Relaxed structures from a DFT study of the aqueous oxidation of the Si-Ge bond of SiH2(OH)-Ge(GeH3)3 (a cluster model of SiGe) by peracetic acid; 3 further explicit waters, multistep oxidation

They can include metastable forms and fragments. Learned potentials proposed many of the starting structures.

The reactants' complex (2 C, 4 Ge, 22 H, 7 O and 1 Si atoms, singlet), relaxed in B3LYP-D4 in a continuum of water:
36
pbc="F F F"
O -2.298 -0.783 0.256
Si -1.392 -1.65 -0.841
Ge 0.919 -1.031 -0.961
Ge 1.414 -0.032 -3.139
Ge 1.672 0.53 0.753
Ge 2.279 -3.055 -0.785
O -2.493 1.982 0.752
O -1.656 2.947 0.11
C -1.19 2.518 -1.089
C -0.318 3.563 -1.714
O -1.459 1.433 -1.555
O -1.735 -1.102 2.951
O -1.304 1.559 3.02
O 0.56 -2.681 2.817
H -2.299 0.196 0.166
H -1.993 -1.563 -2.198
H -1.509 -3.052 -0.367
H 0.193 -0.115 -4.08
H 2.587 -0.77 -3.823
H 1.812 1.452 -3.002
H 0.837 1.823 0.782
H 3.137 0.917 0.455
H 1.635 -0.085 2.169
H 1.879 -3.919 0.433
H 2.121 -3.931 -2.048
H 3.776 -2.702 -0.641
H 1.253 -2.033 2.607
H -0.328 4.503 -1.15
H -0.657 3.73 -2.746
H 0.706 3.162 -1.751
H -0.928 -1.667 2.942
H -2.005 -1.06 2.005
H -1.378 0.567 3.083
H -0.356 1.737 2.911
H -2.01 1.862 1.646
H 0.529 -3.251 2.032

The products' complex (2 C, 4 Ge, 22 H, 7 O and 1 Si atoms, singlet), relaxed in B3LYP-D4 in a continuum of water:
36
pbc="F F F"
O 2.579 0.731 -0.016
Si 1.718 1.823 -0.903
Ge -1.381 1.284 -0.111
Ge -0.924 2.286 2.086
Ge -1.962 -1.095 -0.015
Ge -2.932 2.605 -1.457
O 0.174 1.333 -1.137
O 1.215 -2.441 1.531
C 1.016 -1.44 2.358
C 0.271 -1.807 3.608
O 1.427 -0.295 2.15
O -0.29 -0.18 -3.382
O 1.105 -2.473 -2.862
O 2.573 -1.973 -0.609
H 2.175 0.373 0.822
H 1.726 3.144 -0.232
H 2.386 1.887 -2.22
H -1.312 1.294 3.198
H -1.774 3.564 2.243
H 0.561 2.661 2.232
H -2.049 -1.568 1.448
H -3.333 -1.324 -0.686
H -0.9 -1.926 -0.754
H -3.085 1.981 -2.858
H -4.315 2.645 -0.775
H -2.409 4.048 -1.61
H -0.117 0.411 -2.611
H 1.004 -2.182 4.342
H -0.457 -2.604 3.415
H -0.222 -0.921 4.028
H 0.589 -1.655 -3.076
H 0.028 0.311 -4.155
H 2.031 -2.156 -1.419
H 0.434 -3.146 -2.671
H 2.698 -0.999 -0.593
H 1.75 -2.194 0.688

An intermediate (2 C, 4 Ge, 22 H, 7 O and 1 Si atoms, singlet), relaxed in B3LYP-D4 in a continuum of water:
36
pbc="F F F"
O 0.124 -0.533 3.186
Si 0.586 0.709 1.544
Ge -1.022 -0.421 0.155
Ge -3.076 0.907 0.237
Ge -1.67 -2.66 0.89
Ge -0.412 -0.628 -2.201
O 1.354 1.754 0.285
O 0.34 2.522 -0.386
C 0.789 3.098 -1.519
C -0.326 3.829 -2.207
O 1.934 3.008 -1.908
O 2.161 -2.516 0.071
O 1.516 -2.718 2.718
O 2.991 -0.119 -1.047
H -0.812 -0.732 3.351
H 0.014 1.788 2.378
H 1.942 0.199 1.829
H -2.89 2.291 -0.423
H -4.227 0.184 -0.499
H -3.528 1.142 1.696
H -0.599 -3.716 0.545
H -2.976 -3.073 0.174
H -1.932 -2.72 2.411
H 0.515 -1.842 -2.428
H -1.694 -0.868 -3.032
H 0.287 0.62 -2.772
H 2.418 0.619 -0.748
H 0.027 4.833 -2.484
H -0.565 3.28 -3.132
H -1.224 3.895 -1.582
H 1.332 -2.719 -0.39
H 1.77 -2.639 1.761
H 0.982 -3.526 2.768
H 0.589 -1.42 3.068
H 2.446 -1.648 -0.307
H 2.836 -0.178 -2.002

An intermediate (2 C, 4 Ge, 22 H, 7 O and 1 Si atoms, singlet), relaxed in B3LYP-D4 in a continuum of water:
36
pbc="F F F"
O 0.166 -0.457 3.108
Si 0.52 0.655 1.756
Ge -1.062 -0.359 0.214
Ge -3.113 0.977 0.23
Ge -1.803 -2.586 0.914
Ge -0.506 -0.65 -2.149
O 1.327 1.688 0.35
O 0.343 2.425 -0.399
C 0.826 2.975 -1.521
C -0.258 3.693 -2.272
O 1.989 2.887 -1.871
O 2.014 -2.551 0.063
O 1.526 -2.638 2.503
O 2.773 -0.304 -0.836
H -0.769 -0.607 3.317
H -0.034 1.89 2.375
H 1.963 0.314 1.9
H -2.903 2.372 -0.401
H -4.256 0.288 -0.554
H -3.627 1.206 1.672
H -0.768 -3.678 0.551
H -3.126 -2.979 0.212
H -2.053 -2.681 2.437
H 0.301 -1.953 -2.369
H -1.803 -0.787 -2.985
H 0.311 0.504 -2.763
H 2.227 0.466 -0.528
H -1.209 3.691 -1.725
H 0.069 4.726 -2.463
H -0.391 3.19 -3.242
H 1.178 -2.783 -0.381
H 1.824 -2.552 1.116
H 0.986 -1.842 2.802
H 2.339 -2.624 3.032
H 2.302 -1.61 -0.288
H 2.697 -0.306 -1.803

A reactant or product on its own (4 Ge, 12 H, 2 O and 1 Si atoms, singlet), relaxed in B3LYP-D4 in a continuum of water:
19
pbc="F F F"
O -1.753 0.62 -2.455
Si -0.166 0.174 -2.627
O 0.689 0.36 -1.254
Ge 0.342 -0.053 0.52
Ge -0.391 -2.389 0.563
Ge 2.495 0.329 1.602
Ge -1.401 1.517 1.219
H -1.955 1.543 -2.238
H -0.251 -1.247 -3.031
H 0.497 0.998 -3.666
H 0.715 -3.317 0.024
H -1.655 -2.567 -0.302
H -0.72 -2.791 2.015
H 3.57 -0.593 0.991
H 2.932 1.796 1.416
H 2.375 0.03 3.11
H -2.789 1.051 0.736
H -1.424 1.632 2.757
H -1.109 2.908 0.618
